Relaxed structures: amorphous SiO2/HfO2 with an oxide layer of 75% Ac and 25% Cs

Each slab has the added oxide between SiO2 below and HfO2 above. Learned potentials melted, quenched and relaxed it. DFT then relaxed only its middle, for up to 12 steps.

A slab (Ac6Cs2Hf24O106Si24), relaxed in r2SCAN:
162
Lattice="10.5 0 0 0 10.5 0 0 0 30" pbc="T T F"
O 4.651 5.591 5.237
O 7.371 4.934 5.265
O 1.428 1.684 5.513
O 9.384 2.866 5.507
O 2.756 3.813 5.473
O 6.246 7.569 5.452
O 9.777 0.232 5.777
Si 6.162 5.963 5.754
O 4.251 1.66 5.939
Si 10.389 1.69 6.081
O 6.855 2.518 6.117
Si 8.045 3.649 6.094
Si 3.29 5.213 6.056
O 2.093 6.323 6.068
O 6.211 10.37 6.078
Si 2.782 2.344 6.161
O 8.3 8.687 6.225
O 0.492 8.458 6.415
Si 6.706 8.83 6.398
Si 5.757 1.38 6.552
Si 9.676 9.382 6.661
Si 1.117 7.121 7.107
O 6.214 5.723 7.36
O 8.59 4.231 7.534
O 3.717 4.89 7.586
O 10.267 6.33 7.593
O 10.495 1.789 7.713
O 2.528 2.356 7.78
O 6.161 8.542 7.895
O 5.701 1.542 8.165
O 9.468 9.701 8.231
O 0.676 4.146 8.397
Si 9.78 4.975 8.359
Si 5.046 5.304 8.392
O 2.06 7.514 8.378
Si 1.121 2.605 8.554
O 5.278 3.986 9.28
Si 6.187 8.027 9.397
Si 5.895 2.496 9.46
O 5.36 6.562 9.486
O 7.467 2.816 9.634
Si 9.244 9.002 9.716
O 7.801 8.157 9.82
O 9.184 4.945 9.854
O 0.034 8.067 9.937
O 1.146 2.048 10.04
Si 1.589 7.617 9.959
O 5.319 9.025 10.311
Si 8.296 3.788 10.619
O 1.48 6.156 10.651
O 2.616 8.667 10.651
O 5.278 1.836 10.783
O 9.307 10.002 11.015
O 9.261 2.659 11.336
Si 0.347 2.342 11.4
O 3.306 4.466 11.379
Si 4.069 8.906 11.396
Si 1.882 5.007 11.733
O 7.525 4.592 11.755
O 0.826 3.764 11.978
O 4.135 10.393 12.142
O 0.582 1.036 12.317
Si 5.049 1.28 12.302
O 4.401 7.679 12.339
Ac 5.145 5.337 12.465
Si 10.043 10.248 12.487
O 0.407 8.921 12.951
O 6.41 1.054 13.154
O 1.62 5.638 13.204
Cs 7.018 8.686 13.151
O 4.388 2.401 13.303
O 9.062 0.119 13.667
Ac 8.931 4.484 13.915
O 6.502 4.29 14.22
O 9.531 7.078 14.402
Si 0.282 8.111 14.397
O 3.905 5.803 14.598
Si 2.32 5.963 14.625
Hf 5.994 2.431 14.742
Cs 2.578 0.681 14.818
O 1.75 7.485 14.833
O 7.983 2.635 15.517
O 0.21 9.229 15.593
O 1.823 4.992 15.838
O 6.019 7.548 15.797
Ac 8.898 0.419 16.061
O 5.688 0.514 16.071
O 9.571 4.766 16.188
O 4.942 3.006 16.373
Ac 8.251 7.029 16.907
Ac 4.68 5.525 16.966
Hf 5.5 9.038 16.971
O 3.41 8.732 17.185
O 0.333 7.041 17.334
O 7.557 9.359 17.309
Hf 8.403 3.559 17.421
O 6.992 4.937 17.404
Hf 1.338 8.821 17.435
Hf 0.738 5.157 17.525
O 10.143 2.349 17.6
Hf 5.473 1.72 17.878
O 10.346 10.134 17.985
O 2.304 0.346 18.177
O 7.396 1.908 18.226
O 5.737 7.464 18.435
O 2.39 5.743 18.514
O 5.17 10.363 18.674
O 9.466 4.838 18.761
Hf 0.766 1.357 18.959
O 4.567 2.878 19.223
O 8.817 7.633 19.287
O 1.693 8.466 19.393
Hf 3.434 9.79 19.525
O 1.749 3.017 19.571
Ac 8.493 10.04 19.657
Hf 9.033 6.064 20.309
Hf 2.27 6.688 20.303
Hf 5.885 7.443 20.446
O 3.916 8.022 20.483
O 0.073 0.591 20.616
Hf 3.293 2.989 20.674
O 3.494 0.772 20.802
O 7.117 5.816 20.841
O 3.569 5.169 20.885
O 0.445 5.9 20.853
O 6.851 9.006 20.856
O 1.959 1.774 22.513
O 5.454 1.772 22.507
O 8.962 1.775 22.505
O 1.959 7.022 22.509
O 5.457 7.023 22.509
O 8.96 7.026 22.507
O 1.957 4.5 22.703
O 5.454 4.502 22.698
O 8.956 4.504 22.7
O 1.96 9.749 22.701
O 5.455 9.751 22.705
O 8.959 9.755 22.701
Hf 0.21 0.371 22.994
Hf 3.707 0.37 22.998
Hf 7.207 0.369 22.992
Hf 0.206 5.62 22.993
Hf 3.706 5.621 22.994
Hf 7.206 5.62 22.992
Hf 1.957 3.036 24.095
Hf 5.455 3.035 24.088
Hf 8.957 3.034 24.087
Hf 1.957 8.285 24.092
Hf 5.457 8.284 24.093
Hf 8.958 8.287 24.089
O 0.207 1.746 24.464
O 3.708 1.747 24.467
O 7.208 1.745 24.458
O 0.204 4.187 24.518
O 3.707 4.188 24.52
O 7.204 4.185 24.514
O 0.208 6.997 24.461
O 3.707 6.995 24.464
O 7.208 6.996 24.461
O 0.208 9.438 24.519
O 3.706 9.437 24.525
O 7.207 9.437 24.518

A slab (Ac6Cs2Hf24O106Si24), relaxed in r2SCAN:
162
Lattice="10.5 0 0 0 10.5 0 0 0 30" pbc="T T F"
O 0.847 8.879 5.147
O 0.932 1.259 5.363
O 0.265 6.257 5.474
O 2.784 7.264 5.49
Si 1.23 7.497 5.918
Si 0.783 10.255 5.998
O 1.045 3.868 6.068
O 8.918 4.305 6.136
O 5.348 8.243 6.1
O 4.71 5.647 6.227
Si 4.135 7.156 6.346
Si 10.377 4.962 6.381
Si 1.398 2.364 6.492
O 9.794 10.191 6.595
O 8.168 1.87 6.718
O 2.973 2.084 6.794
O 4.761 0.127 6.884
O 6.418 3.913 6.915
O 2.071 10.156 7.017
Si 7.937 3.423 7.091
O 7.31 9.97 7.099
Si 5.804 9.42 7.168
Si 8.584 0.428 7.342
Si 3.33 0.616 7.423
Si 5.347 4.935 7.543
O 1.03 7.616 7.547
O 0.608 2.029 7.873
O 10.328 5.417 7.943
O 3.703 7.353 7.905
O 4.253 4.157 8.452
O 5.888 6.121 8.565
O 8.192 3.64 8.665
Si 0.256 6.779 8.712
O 5.713 8.797 8.671
O 9.165 0.664 8.864
O 3.46 0.611 9.031
Si 4.938 7.411 8.962
Si 10.442 1.607 9.284
O 9.449 7.363 9.447
O 5.639 2.226 9.662
Si 4.702 3.556 9.91
O 1.393 6.55 9.924
O 2.205 9.008 9.963
Si 2.448 0.072 10.18
O 1.008 0.791 10.166
O 10.083 2.925 10.184
Si 8.613 3.653 10.207
O 4.088 7.173 10.322
O 7.158 0.021 10.523
Si 2.519 7.572 10.644
O 8.609 5.184 10.726
Si 6.57 1.516 10.807
Si 8.706 6.848 10.825
O 5.448 4.695 10.851
O 7.323 7.754 10.867
O 7.716 2.624 11.103
O 3.603 3.274 11.118
Si 6.834 9.203 11.479
O 3.113 0.356 11.626
O 5.173 9.195 11.572
O 5.617 1.23 12.112
Si 4.505 4.276 12.171
O 9.533 7.076 12.17
O 2.329 7.58 12.227
Si 4.531 0.013 12.327
Ac 0.924 5.534 12.841
O 3.547 5.235 13.003
O 7.294 9.395 12.995
O 5.581 3.559 13.159
O 8.237 3.879 13.877
O 4.416 10.227 13.878
O 0.362 3.502 14.005
Ac 4.467 7.546 14.046
Cs 1.088 10.491 14.005
O 6.465 5.882 14.065
Si 6.647 4.289 14.195
Ac 8.338 7.61 14.466
Ac 6.668 0.789 14.849
Si 9.505 3.26 14.826
O 0.132 6.532 14.871
O 9.208 1.709 15.228
O 8.63 9.761 15.457
O 6.296 3.507 15.564
O 3.159 8.343 15.75
O 6.158 7.992 15.907
O 9.538 4.134 16.235
Cs 3.253 3.379 16.539
O 5.19 0.342 16.758
Hf 10.374 5.866 16.764
O 2.233 0.552 16.856
O 8.468 6.733 16.863
Hf 9.127 0.353 17
Hf 3.621 9.639 17.081
O 7.492 1.479 17.256
O 1.713 5.792 17.613
Ac 7.297 3.918 17.74
Hf 6.796 7.611 17.725
O 7.71 9.49 18.041
O 10.451 9.73 18.008
O 10.212 1.877 18.337
O 5.711 5.919 18.323
Hf 6.289 0.475 18.616
O 5.197 8.974 18.553
Hf 1.372 0.628 18.695
O 5.474 2.385 18.676
O 10.056 5.458 18.721
O 2.7 9.566 18.999
O 2.627 1.922 19.441
Hf 1.555 5.654 19.608
O 7.943 6.98 19.629
O 3.221 4.431 19.79
O 8.008 0.891 19.902
O 8.262 3.795 20.02
O 3.098 7.065 20.041
Ac 9.243 9.045 19.992
Hf 4.746 5.766 20.115
Hf 9.496 2.188 20.221
Hf 4.27 2.509 20.239
Hf 4.111 8.912 20.287
Hf 9.084 5.578 20.405
O 5.117 0.415 20.489
O 0.329 0.561 20.663
O 0.37 4.104 20.744
O 0.281 7.074 20.671
O 5.586 4.057 20.798
O 5.538 7.537 20.806
O 4.357 2.223 22.385
O 9.604 2.221 22.381
O 4.352 5.714 22.387
O 9.601 5.714 22.388
O 4.356 9.213 22.388
O 9.604 9.211 22.386
O 1.63 2.217 22.581
O 6.881 2.216 22.577
O 1.627 5.716 22.59
O 6.879 5.715 22.584
O 1.63 9.213 22.584
O 6.88 9.214 22.581
Hf 0.518 0.466 22.868
Hf 5.768 0.466 22.87
Hf 0.515 3.965 22.874
Hf 5.764 3.965 22.869
Hf 0.515 7.465 22.877
Hf 5.765 7.463 22.871
Hf 3.102 2.216 23.969
Hf 8.352 2.216 23.965
Hf 3.101 5.714 23.973
Hf 8.35 5.714 23.972
Hf 3.101 9.214 23.972
Hf 8.35 9.214 23.969
O 4.395 0.467 24.34
O 9.644 0.468 24.335
O 4.393 3.965 24.343
O 9.643 3.964 24.345
O 4.392 7.464 24.342
O 9.642 7.465 24.347
O 1.955 0.466 24.395
O 7.205 0.467 24.395
O 1.952 3.964 24.401
O 7.202 3.964 24.394
O 1.952 7.467 24.404
O 7.202 7.466 24.397
